Relaxed surfaces of La2Ir2O7 (Cmc21)

Miller indices refer to the conventional cell with roughly a = 4.0 Å, b = 25.8 Å, c = 5.6 Å. A slab's termination, or an adsorbate's site, needn't be the most stable one. Unless it was free, the lattice is the bulk crystal's, which may come from another functional.

A (010) slab (4 Ir, 4 La and 14 O atoms, net moment 3.1 μB), relaxed in r2SCAN:
22
Lattice="3.9695 0 0 0 5.5381 0 0 0 27.1051" pbc="T T F"
O 0 5.302 7.87
O 0 2.422 8.35
La 1.985 1.062 8.725
Ir 0 4.07 9.309
O 1.985 4.213 9.545
O 0 0.331 10.418
O 0 3.12 11.125
Ir 0 1.391 12.148
La 1.985 4.235 12.073
O 1.985 1.323 12.382
O 0 5.155 13.168
O 0 2.386 13.937
O 1.985 4.092 14.723
La 1.985 1.466 15.033
Ir 0 4.16 14.957
O 0 0.351 15.98
O 0 3.1 16.687
O 1.985 1.444 17.56
Ir 0 1.301 17.796
La 1.985 3.831 18.38
O 0 5.191 18.755
O 0 2.533 19.236

A (131) slab (16 Ir, 16 La and 56 O atoms, net moment 17 μB), relaxed in r2SCAN with the first 35 atoms held:
88
Lattice="6.8137 0 0 -3.345 13.8899 0 0 0 27.4306" pbc="T T F"
Ir 1.226 6.962 11.619
O 1.6 13.074 11.572
O -0.978 12.109 11.846
La 4.437 8.143 11.908
O 3.392 10.61 12.026
O 4.27 1.99 12.098
La 0.094 3.885 12.214
Ir 3.449 3.897 12.179
O 2.695 5.714 12.278
La 2.344 0.611 12.718
Ir 5.699 0.625 12.684
La 1.031 10.353 12.729
O 2.149 8.24 12.799
O 0.116 6.266 13.116
O -1.258 9.697 13.341
Ir -2.181 11.436 13.281
O -3.018 13.288 13.33
O 4.89 4.404 13.469
O 2.252 3.072 13.562
O -0.293 2.122 13.868
O 4.486 7.283 14.231
O 4.502 0.346 14.27
Ir -1.087 5.838 14.643
O -0.712 11.95 14.596
La 2.125 7.019 14.932
O 3.523 10.985 14.87
O 1.079 9.486 15.05
O 1.958 0.866 15.122
Ir 1.136 2.773 15.203
La 4.595 2.761 15.239
O 0.382 4.59 15.302
Ir 0.042 13.391 15.708
La 3.501 13.377 15.743
O -0.164 7.116 15.823
La -1.282 9.228 15.754
O 1.451 8.688 7.843
O 2.599 2.414 8.437
O 3.935 9.939 8.356
O 3.716 5.37 8.512
Ir 3.033 8.406 8.748
La 1.579 4.742 8.818
O 1.32 13.193 8.891
O 0.231 0.389 8.998
O -0.031 3.05 9.04
La -0.35 9.512 8.991
O -1.186 11.74 9.178
O 4.853 7.677 9.275
La 4.839 1.702 9.557
Ir 1.332 1.741 9.654
Ir 5.056 5.74 9.705
La 3.327 11.989 9.842
O 2.279 7.22 10.018
O 1.149 10.858 10.231
Ir 0.172 12.585 10.244
O 2.718 0.513 10.353
O 0.052 5.751 10.471
O 4.793 4.082 10.7
O 2.022 3.428 10.783
O -0.041 8.471 11.181
O 0.183 1.495 11.37
O 4.536 5.202 16.052
Ir 2.241 10.24 16.435
O 1.43 12.1 16.414
O 2.594 3.232 16.504
O 3.331 8.555 16.512
O 4.42 0.9 16.777
O 0.214 1.83 16.767
O 2.13 6.14 17.228
O -0.991 13.263 17.511
Ir 3.436 4.714 17.634
O 1.087 9.366 17.697
La -0.124 5.477 17.804
O 5.021 3.344 17.864
O -0.989 10.697 18.105
Ir -2.388 11.966 18.183
Ir 5.652 1.481 18.254
O 3.052 13.415 18.294
La 2.266 1.771 18.418
O 2.999 10.733 18.462
O 4.477 6.066 18.613
La 2.941 7.865 18.743
La 0.975 12.315 18.687
Ir -0.358 8.911 18.866
O 2.263 4.145 18.965
O 0.571 7.316 19.291
O 4.193 0.752 19.399
O 0.104 1.968 19.478
O -1.836 8.774 19.84

A (100) slab (24 Ir, 24 La and 84 O atoms, net moment 17.9 μB), relaxed in r2SCAN with the first 44 atoms held:
132
Lattice="5.5381 0 0 0 26.039 0 0 0 25.5638" pbc="T T F"
O 2.332 0.37 11.79
Ir 4.091 1.445 11.79
O 0.326 2.37 11.79
O 3.163 3.183 11.79
Ir 1.356 4.124 11.79
O 5.367 5.335 11.79
O 2.491 5.733 11.79
La 1.116 7.688 11.79
O 4.182 9.027 11.79
La 4.155 11.573 11.79
O 1.272 11.865 11.79
O 4.041 14.174 11.79
La 1.386 14.466 11.79
O 1.413 17.012 11.79
La 3.885 18.351 11.79
O 5.26 20.306 11.79
O 2.598 20.704 11.79
Ir 4.125 21.915 11.79
O 0.394 22.856 11.79
O 3.095 23.669 11.79
Ir 1.322 24.594 11.79
O 5.102 25.669 11.79
O 4.041 1.154 13.774
La 1.386 1.447 13.774
O 1.413 3.992 13.774
La 3.885 5.331 13.774
O 5.26 7.287 13.774
O 2.598 7.685 13.774
Ir 4.125 8.896 13.774
O 0.394 9.836 13.774
O 3.095 10.649 13.774
Ir 1.322 11.574 13.774
O 5.102 12.649 13.774
O 2.332 13.39 13.774
Ir 4.091 14.465 13.774
O 0.326 15.39 13.774
O 3.163 16.203 13.774
Ir 1.356 17.143 13.774
O 5.367 18.354 13.774
O 2.491 18.752 13.774
La 1.116 20.708 13.774
O 4.182 22.047 13.774
La 4.155 24.592 13.774
O 1.272 24.885 13.774
O 2.401 2.594 7.075
O 5.199 2.629 7.115
O 2.43 23.41 7.115
O 5.17 23.445 7.075
Ir 3.824 1.383 7.319
Ir 1.039 3.914 7.287
Ir 3.808 22.125 7.287
Ir 1.055 24.656 7.319
O 2.293 5.268 7.637
O 5.062 20.771 7.637
O 5.273 0.018 7.731
O 1.274 11.902 7.723
O 4.043 14.137 7.723
O 2.504 26.021 7.731
O 5.321 5.247 7.754
O 4.499 9.022 7.762
O 1.73 17.017 7.762
O 2.552 20.792 7.754
La 4.386 11.464 7.871
La 1.617 14.575 7.871
La 0.998 7.355 7.959
La 3.767 18.684 7.959
O 2.64 7.603 9.587
O 5.409 18.436 9.587
La 1.19 1.346 9.677
Ir 4.204 8.919 9.735
O 3.161 10.689 9.69
Ir 1.357 11.618 9.731
Ir 4.126 14.421 9.731
O 0.392 15.35 9.69
Ir 1.435 17.12 9.735
La 3.959 24.693 9.677
La 3.79 5.27 9.772
O 5.281 7.22 9.802
O 5.115 12.619 9.771
O 2.346 13.42 9.771
O 2.512 18.82 9.802
La 1.021 20.769 9.772
O 4.229 1.195 9.887
O 1.518 3.902 9.941
O 0.436 9.868 9.919
O 3.205 16.171 9.919
O 4.287 22.137 9.941
O 1.46 24.844 9.887
O 3.205 3.152 15.644
O 4.287 9.118 15.623
O 1.518 16.921 15.623
O 0.436 22.887 15.644
O 1.46 11.825 15.677
O 4.229 14.214 15.677
O 2.346 0.4 15.793
Ir 4.126 1.401 15.833
Ir 1.435 4.101 15.829
O 2.512 5.8 15.762
La 1.021 7.749 15.792
La 3.79 18.29 15.792
O 5.281 20.239 15.762
Ir 4.204 21.938 15.829
Ir 1.357 24.638 15.833
O 5.115 25.639 15.793
O 0.392 2.331 15.873
La 3.959 11.673 15.887
La 1.19 14.366 15.887
O 3.161 23.708 15.873
O 5.409 5.417 15.976
O 2.64 20.622 15.976
La 3.767 5.665 17.605
La 0.998 20.374 17.605
La 1.617 1.556 17.693
La 4.386 24.483 17.693
O 4.043 1.118 17.841
O 1.73 3.997 17.802
O 2.552 7.772 17.81
O 2.504 13.001 17.832
O 5.273 13.038 17.832
O 5.321 18.267 17.81
O 4.499 22.042 17.802
O 1.274 24.921 17.841
O 5.062 7.752 17.927
O 2.293 18.287 17.927
Ir 1.055 11.636 18.244
Ir 3.824 14.403 18.244
Ir 3.808 9.106 18.277
Ir 1.039 16.933 18.277
O 2.43 10.391 18.448
O 5.199 15.648 18.448
O 5.17 10.425 18.489
O 2.401 15.614 18.489

A (110) slab (12 Ir, 12 La and 42 O atoms, net moment 7.5 μB), relaxed in r2SCAN with the first 26 atoms held:
66
Lattice="5.5381 0 0 0 13.1699 0 0 0 27.3009" pbc="T T F"
Ir 1.322 11.741 11.471
O 5.102 12.804 11.633
O 2.332 0.366 11.744
Ir 4.091 1.429 11.906
O 0.326 2.343 12.046
O 3.163 3.147 12.168
Ir 1.356 4.077 12.31
O 5.367 5.274 12.492
O 2.491 5.667 12.552
La 1.116 7.601 12.847
O 4.182 8.924 13.049
La 4.155 11.441 13.432
O 1.272 11.73 13.477
O 4.041 0.842 13.824
La 1.386 1.131 13.868
O 1.413 3.648 14.252
La 3.885 4.971 14.454
O 5.26 6.905 14.749
O 2.598 7.298 14.809
Ir 4.125 8.495 14.991
O 0.394 9.425 15.133
O 3.095 10.229 15.255
Ir 1.322 11.143 15.395
O 5.102 12.206 15.557
O 2.332 12.938 15.668
Ir 4.091 0.831 15.83
O 2.485 3.749 7.524
Ir 1.128 5 7.969
O 2.675 1.082 8.143
O 5.284 3.696 8.074
Ir 3.765 2.59 8.254
O 2.368 6.315 8.379
O 5.374 6.254 8.485
La 1.006 8.256 9.117
O 4.323 9.717 9.143
La 3.929 12.112 9.532
O 1.39 12.185 9.562
O 4.478 1.572 9.81
La 1.3 1.7 9.99
O 1.471 4.21 10.451
La 3.818 5.64 10.502
O 5.268 7.509 10.841
O 2.602 7.924 10.783
Ir 4.164 9.172 11.045
O 0.45 9.995 11.32
O 3.122 10.882 11.318
O 0.353 1.689 15.983
O 3.219 2.577 15.981
Ir 1.395 3.4 16.256
O 5.371 4.648 16.518
O 2.499 5.062 16.46
La 1.049 6.932 16.799
O 4.24 8.362 16.85
La 4.069 10.872 17.311
O 1.709 11 17.491
O 4.159 0.387 17.739
La 1.16 0.459 17.769
O 1.554 2.854 18.158
La 3.775 4.316 18.184
O 2.605 6.318 18.816
O 5.138 6.257 18.922
Ir 0.996 9.982 19.047
O 2.515 8.875 19.227
O 5.444 11.49 19.158
Ir 3.897 7.572 19.332
O 5.254 8.823 19.777
